Relaxed crystal structures

Hf2Bi2N (P-3m1), relaxed in r2SCAN:
{"group": "P-3m1", "cell": {"a": 3.377, "c": 11.098}, "sites": [["N", "1a", 0, 0, 0], ["Hf", "2d", "1/3", "2/3", 0.1051], ["Bi", "2d", "2/3", "1/3", 0.3248]]}

Hf2Pb2N (P-3m1), relaxed in r2SCAN:
{"group": "P-3m1", "cell": {"a": 3.313, "c": 11.38}, "sites": [["N", "1a", 0, 0, 0], ["Hf", "2d", "1/3", "2/3", 0.1049], ["Pb", "2d", "2/3", "1/3", 0.3359]]}

Hf2Hg2N (P-3m1), relaxed in r2SCAN:
{"group": "P-3m1", "cell": {"a": 3.288, "c": 9.388}, "sites": [["N", "1a", 0, 0, 0], ["Hf", "2d", "1/3", "2/3", 0.127], ["Hg", "2d", "2/3", "1/3", 0.3742]]}

Hf2Tl2N (P-3m1), relaxed in r2SCAN:
{"group": "P-3m1", "cell": {"a": 3.279, "c": 10.24}, "sites": [["N", "1a", 0, 0, 0], ["Hf", "2d", "1/3", "2/3", 0.12], ["Tl", "2d", "2/3", "1/3", 0.3654]]}

Hf2HgPbN (P3m1), relaxed in r2SCAN:
{"group": "P3m1", "cell": {"a": 3.288, "c": 10.286}, "sites": [["N", "1a", 0, 0, 0], ["Hf", "1b", "1/3", "2/3", 0.1207], ["Pb", "1c", "2/3", "1/3", 0.3735], ["Hg", "1b", "1/3", "2/3", 0.6606], ["Hf", "1c", "2/3", "1/3", 0.8839]]}

Hf2Hg3N (P-3m1), relaxed in r2SCAN:
{"group": "P-3m1", "cell": {"a": 3.293, "c": 11.879}, "sites": [["N", "1a", 0, 0, 0], ["Hf", "2d", "1/3", "2/3", 0.0997], ["Hg", "2d", "2/3", "1/3", 0.2958], ["Hg", "1b", 0, 0, 0.5]]}

Hf2Cd2N (P-3m1), relaxed in r2SCAN:
{"group": "P-3m1", "cell": {"a": 3.245, "c": 9.645}, "sites": [["N", "1a", 0, 0, 0], ["Hf", "2d", "1/3", "2/3", 0.1262], ["Cd", "2d", "2/3", "1/3", 0.3781]]}

Hf3Hg2N2 (R-3m), relaxed in r2SCAN:
{"group": "R-3m", "cell": {"a": 3.224, "c": 36.82}, "sites": [["Hf", "3a", 0, 0, 0], ["N", "6c", "1/3", "2/3", 0.0349], ["Hf", "6c", "2/3", "1/3", 0.0697], ["Hg", "6c", 0, 0, 0.1337]]}

Hf4Hg3TlN2 (P-3m1), relaxed in r2SCAN:
{"group": "P-3m1", "cell": {"a": 6.612, "c": 9.42}, "sites": [["N", "1a", 0, 0, 0], ["N", "3e", 0.5, 0, 0], ["Hf", "2d", "2/3", "1/3", 0.1268], ["Hf", "6i", 0.1668, 0.8332, 0.1249], ["Tl", "2d", "1/3", "2/3", 0.3838], ["Hg", "6i", 0.8372, 0.1628, 0.3706]]}

Hf2Ag2N (P-3m1), relaxed in r2SCAN:
{"group": "P-3m1", "cell": {"a": 3.183, "c": 9.434}, "sites": [["N", "1a", 0, 0, 0], ["Hf", "2d", "1/3", "2/3", 0.1338], ["Ag", "2d", "2/3", "1/3", 0.3801]]}

Hf2Zn2N (P-3m1), relaxed in r2SCAN:
{"group": "P-3m1", "cell": {"a": 3.194, "c": 8.761}, "sites": [["N", "1a", 0, 0, 0], ["Hf", "2d", "1/3", "2/3", 0.1433], ["Zn", "2d", "2/3", "1/3", 0.3941]]}

Hf6Ag2Hg4N3 (C2/m), relaxed in r2SCAN:
{"group": "C2/m", "cell": {"a": 5.623, "b": 9.751, "c": 9.441, "beta": 90.07}, "sites": [["N", "2a", 0, 0, 0], ["N", "4g", 0, 0.3324, 0], ["Hf", "4i", 0.3369, 0, 0.1299], ["Hf", "8j", 0.332, 0.3349, 0.1283], ["Ag", "4i", 0.668, 0, 0.3754], ["Hg", "8j", 0.67, 0.3346, 0.3762]]}

Hf6Hg4Bi2N3 (C2/m), relaxed in r2SCAN:
{"group": "C2/m", "cell": {"a": 5.688, "b": 9.84, "c": 10.178, "beta": 97.41}, "sites": [["N", "2a", 0, 0, 0], ["N", "4g", 0, 0.3339, 0], ["Hf", "4i", 0.3619, 0, 0.1228], ["Hf", "8j", 0.3613, 0.3344, 0.1199], ["Bi", "4i", 0.741, 0, 0.3668], ["Hg", "8j", 0.7481, 0.3248, 0.3551]]}

Hf4Hg3PbN2 (P-3m1), relaxed in r2SCAN:
{"group": "P-3m1", "cell": {"a": 6.623, "c": 9.511}, "sites": [["N", "1a", 0, 0, 0], ["N", "3e", 0.5, 0, 0], ["Hf", "2d", "2/3", "1/3", 0.1271], ["Hf", "6i", 0.1674, 0.8326, 0.1239], ["Pb", "2d", "1/3", "2/3", 0.3869], ["Hg", "6i", 0.8406, 0.1594, 0.3675]]}

Hf4AgHg2N2 (P2/m), relaxed in r2SCAN:
{"group": "P2/m", "cell": {"a": 5.633, "b": 3.255, "c": 16.651, "beta": 96.48}, "sites": [["Hg", "1a", 0, 0, 0], ["Hg", "1e", 0.5, 0.5, 0], ["Hf", "2m", 0.714, 0, 0.1436], ["Hf", "2n", 0.2142, 0.5, 0.1437], ["N", "2m", 0.4048, 0, 0.2169], ["N", "2n", 0.9056, 0.5, 0.2168], ["Hf", "2m", 0.0944, 0, 0.2904], ["Hf", "2n", 0.5989, 0.5, 0.2905], ["Ag", "2m", 0.8105, 0, 0.4296], ["Hg", "2n", 0.3066, 0.5, 0.4313]]}

Hf2Cd2N (P-3m1), relaxed in LDA:
{"group": "P-3m1", "cell": {"a": 3.191, "c": 9.445}, "sites": [["N", "1a", 0, 0, 0], ["Hf", "2d", "1/3", "2/3", 0.1274], ["Cd", "2d", "2/3", "1/3", 0.3787]]}

Hf4HgCd2TlN2 (C2/m), relaxed in LDA:
{"group": "C2/m", "cell": {"a": 11.136, "b": 6.431, "c": 9.426, "beta": 90.06}, "sites": [["N", "2a", 0, 0, 0], ["N", "2b", 0, 0.5, 0], ["N", "4e", 0.25, 0.25, 0], ["Hf", "4i", 0.166, 0, 0.1255], ["Hf", "4i", 0.6662, 0, 0.1275], ["Hf", "8j", 0.4175, 0.2501, 0.1274], ["Tl", "4i", 0.3338, 0, 0.3804], ["Hg", "4i", 0.8364, 0, 0.371], ["Cd", "8j", 0.5834, 0.2566, 0.3772]]}

Hf4Cd3PbN2 (P-3m1), relaxed in LDA:
{"group": "P-3m1", "cell": {"a": 6.39, "c": 9.626}, "sites": [["N", "1a", 0, 0, 0], ["N", "3e", 0.5, 0, 0], ["Hf", "2d", "2/3", "1/3", 0.128], ["Hf", "6i", 0.1664, 0.8336, 0.1264], ["Pb", "2d", "1/3", "2/3", 0.3823], ["Cd", "6i", 0.8392, 0.1608, 0.3731]]}

Hf6Cd4Tl2N3 (C2/m), relaxed in LDA:
{"group": "C2/m", "cell": {"a": 5.548, "b": 9.614, "c": 9.528, "beta": 90.14}, "sites": [["N", "2a", 0, 0, 0], ["N", "4g", 0, 0.3337, 0], ["Hf", "4i", 0.3319, 0, 0.1262], ["Hf", "8j", 0.3352, 0.3322, 0.127], ["Tl", "4i", 0.6777, 0, 0.3769], ["Cd", "8j", 0.6674, 0.3306, 0.3762]]}

Hf6Cd4Tl2N3 (C2/m), relaxed in r2SCAN:
{"group": "C2/m", "cell": {"a": 5.642, "b": 9.768, "c": 9.732, "beta": 90.19}, "sites": [["N", "2a", 0, 0, 0], ["N", "4g", 0, 0.3335, 0], ["Hf", "4i", 0.332, 0, 0.125], ["Hf", "8j", 0.3352, 0.3322, 0.126], ["Tl", "4i", 0.6792, 0, 0.3762], ["Cd", "8j", 0.6684, 0.3306, 0.3753]]}

Hf6Cd4Tl2N3 (P3m1), relaxed in r2SCAN:
{"group": "P3m1", "cell": {"a": 3.257, "c": 29.561}, "sites": [["Tl", "1a", 0, 0, 0], ["Hf", "1b", "1/3", "2/3", 0.0831], ["N", "1c", "2/3", "1/3", 0.1247], ["Hf", "1a", 0, 0, 0.1656], ["Cd", "1b", "1/3", "2/3", 0.2476], ["Cd", "1a", 0, 0, 0.3272], ["Hf", "1b", "1/3", "2/3", 0.4092], ["N", "1c", "2/3", "1/3", 0.4503], ["Hf", "1a", 0, 0, 0.4914], ["Cd", "1b", "1/3", "2/3", 0.5727], ["Tl", "1a", 0, 0, 0.6624], ["Cd", "1b", "1/3", "2/3", 0.7524], ["Hf", "1a", 0, 0, 0.8336], ["N", "1c", "2/3", "1/3", 0.875], ["Hf", "1b", "1/3", "2/3", 0.9168]]}

Hf6Cd4Tl2N3 (P-3m1), relaxed in r2SCAN:
{"group": "P-3m1", "cell": {"a": 3.253, "c": 59.841}, "sites": [["Tl", "2d", "2/3", "1/3", 0.0276], ["Cd", "2d", "1/3", "2/3", 0.0744], ["Hf", "2d", "2/3", "1/3", 0.1148], ["N", "2c", 0, 0, 0.1351], ["Hf", "2d", "1/3", "2/3", 0.1554], ["Cd", "2d", "2/3", "1/3", 0.196], ["Cd", "2d", "1/3", "2/3", 0.2353], ["Hf", "2d", "2/3", "1/3", 0.2759], ["N", "2c", 0, 0, 0.2962], ["Hf", "2d", "1/3", "2/3", 0.3169], ["Tl", "2d", "2/3", "1/3", 0.3579], ["Hf", "2d", "1/3", "2/3", 0.399], ["N", "2c", 0, 0, 0.4196], ["Hf", "2d", "2/3", "1/3", 0.4398], ["Cd", "2d", "1/3", "2/3", 0.4804]]}
